Relaxed point defects in Al2S11Cd3Zn6 (P31m)

Each is one defect in a periodic cell, named by the atoms that it adds and removes. Nearby atoms may have rearranged, and its site needn't be the most stable one. Unless it was free, the lattice is the bulk crystal's, which may come from another functional.

One Cd vacancy (Al6Cd8S33Zn18), relaxed in r2SCAN+rVV10:
65
Lattice="-9.7972 -5.6564 0 9.7972 -5.6564 0 -19.5944 0 12.4855" pbc="T T T"
S -3.286 -9.432 2.14
S 0.07 -7.392 2.11
S 0.07 -3.921 2.11
S -3.286 -1.881 2.14
S -6.657 -7.494 2.193
S -6.657 -3.819 2.193
Cd -1.785 -5.656 2.818
Cd -4.269 -7.084 2.867
Cd 2.555 -7.107 2.888
Cd 4.933 -5.656 2.935
Cd -4.269 -4.229 2.867
Cd 2.555 -4.206 2.888
Cd -10.856 -7.719 3.224
Cd -10.856 -3.594 3.224
S -7.613 -5.656 5.275
S -4.325 -7.53 5.444
S -1.112 -5.656 5.403
S -4.325 -3.783 5.444
S -7.584 -9.447 5.452
S -14.139 -5.656 5.479
S -7.584 -1.866 5.452
S -10.839 -7.499 5.629
S -10.839 -3.814 5.629
Zn -6.554 -7.473 6.145
Zn -6.554 -3.84 6.145
Zn -9.747 -9.489 6.219
Zn -9.747 -1.824 6.219
Zn -13.096 -7.554 6.258
Zn -16.318 -5.656 6.321
Zn -3.259 -5.656 6.305
Zn -13.096 -3.759 6.258
Zn -9.573 -5.656 6.365
S -16.313 -9.429 8.519
S -16.313 -1.884 8.519
S -19.577 -7.533 8.564
S -13.049 -7.547 8.595
S -22.859 -5.656 8.631
S -16.313 -5.656 8.643
S -19.577 -3.78 8.564
S -13.049 -3.766 8.595
S -9.753 -5.656 8.671
Zn -17.397 -7.575 9.348
Zn -20.668 -5.656 9.344
Zn -17.397 -3.738 9.348
Zn -14.173 -9.42 9.368
Zn -10.867 -7.558 9.358
Zn -14.127 -5.656 9.368
Zn -7.537 -5.656 9.379
Zn -10.867 -3.755 9.358
Zn -14.173 -1.893 9.368
S -20.681 -9.4 11.717
S -23.976 -7.579 11.717
S -17.421 -7.579 11.691
S -27.134 -5.656 11.695
S -20.659 -5.656 11.685
S -14.101 -5.656 11.719
S -23.976 -3.734 11.717
S -17.421 -3.734 11.691
S -20.681 -1.913 11.717
Al -19.575 -7.533 12.342
Al -19.575 -3.78 12.342
Al -13.048 -7.553 12.363
Al -13.048 -3.76 12.363
Al -16.338 -9.43 12.469
Al -16.338 -1.883 12.469
